Relaxed surfaces of Pd3Sn2Ge (P21/c)

Miller indices refer to the conventional cell with roughly a = 10.0 Å, b = 6.0 Å, c = 7.5 Å, beta = 100.0°. A slab's termination, or an adsorbate's site, needn't be the most stable one. Unless it was free, the lattice is the bulk crystal's, which may come from another functional.

A (100) slab with C added as an adsorbate (1 C, 4 Ge, 12 Pd and 8 Sn atoms), relaxed in r2SCAN with the first 16 atoms held:
25
Lattice="6.0478 0 0 0 7.4456 0 0 0 23.1548" pbc="T T F"
Sn 4.108 1.158 5.993
Sn 4.963 4.881 5.993
Pd 3.13 3.403 7.245
Pd 5.942 7.126 7.245
Pd 5.881 2.636 7.428
Pd 3.19 6.359 7.428
Sn 1.907 1.152 8.088
Sn 1.117 4.875 8.088
Ge 4.252 2.826 9.385
Ge 4.82 6.548 9.385
Pd 0.011 1.246 10.139
Pd 3.013 4.969 10.139
Pd 3.035 0.678 10.516
Pd 6.037 4.401 10.516
Ge 1.796 2.822 11.27
Ge 1.228 6.545 11.27
Sn 4.976 0.863 12.587
Sn 4.112 4.552 12.599
Pd 2.848 6.837 13.21
Pd 0.204 3.098 13.277
Pd 2.892 2.308 13.449
Pd 0.134 6.022 13.411
C 1.609 6.475 14.785
Sn 2.057 4.398 15.049
Sn 0.906 1.038 15.053

A (100) slab with C added as an adsorbate (1 C, 4 Ge, 12 Pd and 8 Sn atoms), relaxed in r2SCAN with the first 16 atoms held:
25
Lattice="6.0478 0 0 0 7.4456 0 0 0 23.1548" pbc="T T F"
Sn 4.108 1.158 5.993
Sn 4.963 4.881 5.993
Pd 3.13 3.403 7.245
Pd 5.942 7.126 7.245
Pd 5.881 2.636 7.428
Pd 3.19 6.359 7.428
Sn 1.907 1.152 8.088
Sn 1.117 4.875 8.088
Ge 4.252 2.826 9.385
Ge 4.82 6.548 9.385
Pd 0.011 1.246 10.139
Pd 3.013 4.969 10.139
Pd 3.035 0.678 10.516
Pd 6.037 4.401 10.516
Ge 1.796 2.822 11.27
Ge 1.228 6.545 11.27
Sn 4.949 0.853 12.626
Sn 4.115 4.671 12.611
Pd 2.878 6.945 13.209
Pd 0.098 3.085 13.346
Pd 2.793 2.521 13.514
Pd 0.353 5.816 13.501
C 1.59 4.193 14.097
Sn 1.039 0.787 14.788
Sn 2.432 5.55 15.554

A (100) slab (4 Ge, 12 Pd and 8 Sn atoms), relaxed in r2SCAN with the first 16 atoms held:
24
Lattice="6.0478 0 0 0 7.4456 0 0 0 23.1548" pbc="T T F"
Sn 4.108 1.158 5.993
Sn 4.963 4.881 5.993
Pd 3.13 3.403 7.245
Pd 5.942 7.126 7.245
Pd 5.881 2.636 7.428
Pd 3.19 6.359 7.428
Sn 1.907 1.152 8.088
Sn 1.117 4.875 8.088
Ge 4.252 2.826 9.385
Ge 4.82 6.548 9.385
Pd 0.011 1.246 10.139
Pd 3.013 4.969 10.139
Pd 3.035 0.678 10.516
Pd 6.037 4.401 10.516
Ge 1.796 2.822 11.27
Ge 1.228 6.545 11.27
Sn 4.932 0.803 12.571
Sn 4.144 4.523 12.571
Pd 0.17 3.04 13.242
Pd 2.859 6.761 13.236
Pd 2.918 2.273 13.414
Pd 0.109 5.997 13.415
Sn 1.084 0.794 14.666
Sn 1.946 4.52 14.668

A (100) slab with CH3 added as an adsorbate (1 C, 4 Ge, 3 H, 12 Pd and 8 Sn atoms), relaxed in r2SCAN with the first 16 atoms held:
28
Lattice="6.0478 0 0 0 7.4456 0 0 0 23.1548" pbc="T T F"
Sn 4.108 1.158 5.993
Sn 4.963 4.881 5.993
Pd 3.13 3.403 7.245
Pd 5.942 7.126 7.245
Pd 5.881 2.636 7.428
Pd 3.19 6.359 7.428
Sn 1.907 1.152 8.088
Sn 1.117 4.875 8.088
Ge 4.252 2.826 9.385
Ge 4.82 6.548 9.385
Pd 0.011 1.246 10.139
Pd 3.013 4.969 10.139
Pd 3.035 0.678 10.516
Pd 6.037 4.401 10.516
Ge 1.796 2.822 11.27
Ge 1.228 6.545 11.27
Sn 4.896 0.772 12.58
Sn 4.109 4.503 12.57
Pd 0.142 3.014 13.219
Pd 2.844 6.721 13.278
Pd 2.911 2.272 13.427
Pd 0.097 5.96 13.397
Sn 1.08 0.788 14.593
Sn 1.906 4.481 14.701
C 0.455 0.749 16.669
H 5.417 0.693 16.706
H 0.799 1.658 17.159
H 0.889 7.32 17.151
